Relaxed structures from a DFT study of the reaction Si2H6* → 2 SiH3* on Mo(110) precovered with 7.1 F per nm²

They can include metastable forms and reference structures, such as a clean host or a free molecule. Learned potentials proposed many of the starting structures, and made any amorphous part.

A slab (F8Mo64), relaxed in rev-vdW-DF2 with the first 32 atoms held:
72
Lattice="10.9074 0 0 -3.6358 10.2836 0 0 0 22.5" pbc="T T F"
Mo 0 0 6
Mo 2.727 0 6
Mo 5.454 0 6
Mo 8.181 0 6
Mo -0.909 2.571 6
Mo 1.818 2.571 6
Mo 4.545 2.571 6
Mo 7.272 2.571 6
Mo -1.818 5.142 6
Mo 0.909 5.142 6
Mo 3.636 5.142 6
Mo 6.363 5.142 6
Mo -2.727 7.713 6
Mo 0 7.713 6
Mo 2.727 7.713 6
Mo 5.454 7.713 6
Mo 0.909 1.285 8.226
Mo 3.636 1.285 8.226
Mo 6.363 1.285 8.226
Mo 9.089 1.285 8.226
Mo 0 3.856 8.226
Mo 2.727 3.856 8.226
Mo 5.454 3.856 8.226
Mo 8.181 3.856 8.226
Mo -0.909 6.427 8.226
Mo 1.818 6.427 8.226
Mo 4.545 6.427 8.226
Mo 7.272 6.427 8.226
Mo -1.818 8.998 8.226
Mo 0.909 8.998 8.226
Mo 3.636 8.998 8.226
Mo 6.363 8.998 8.226
Mo 0.912 5.145 10.413
Mo 2.736 7.709 10.445
Mo 5.444 7.718 10.435
Mo 4.538 10.277 10.421
Mo 7.265 10.279 10.426
Mo -0.898 2.571 10.478
Mo 1.812 2.566 10.464
Mo 4.562 2.556 10.514
Mo 7.263 2.561 10.458
Mo -1.795 5.125 10.503
Mo 3.667 5.128 10.498
Mo 6.359 5.155 10.456
Mo -2.717 7.696 10.489
Mo 0.015 7.692 10.481
Mo -0.909 10.256 10.48
Mo 1.809 10.27 10.489
Mo 2.651 3.893 12.538
Mo 6.5 1.266 12.648
Mo 9.11 1.257 12.57
Mo 8.091 3.929 12.614
Mo 1.86 6.43 12.586
Mo 7.234 6.518 12.561
Mo 3.65 8.97 12.566
Mo 6.368 9.02 12.592
Mo -1.933 9.051 12.606
Mo 1.016 1.183 12.675
Mo 3.598 1.245 12.651
Mo 0.102 3.844 12.685
Mo -0.716 6.351 12.679
Mo 4.557 6.424 12.673
Mo 1.021 8.978 12.716
Mo 5.619 3.851 12.78
F 9.284 2.94 14.043
F 3.682 2.903 14.063
F 8.52 5.696 14.059
F -0.748 8.1 14.08
F 4.396 0.128 14.254
F 6.232 2.445 14.333
F 0.848 2.523 14.259
F 5.153 5.25 14.316
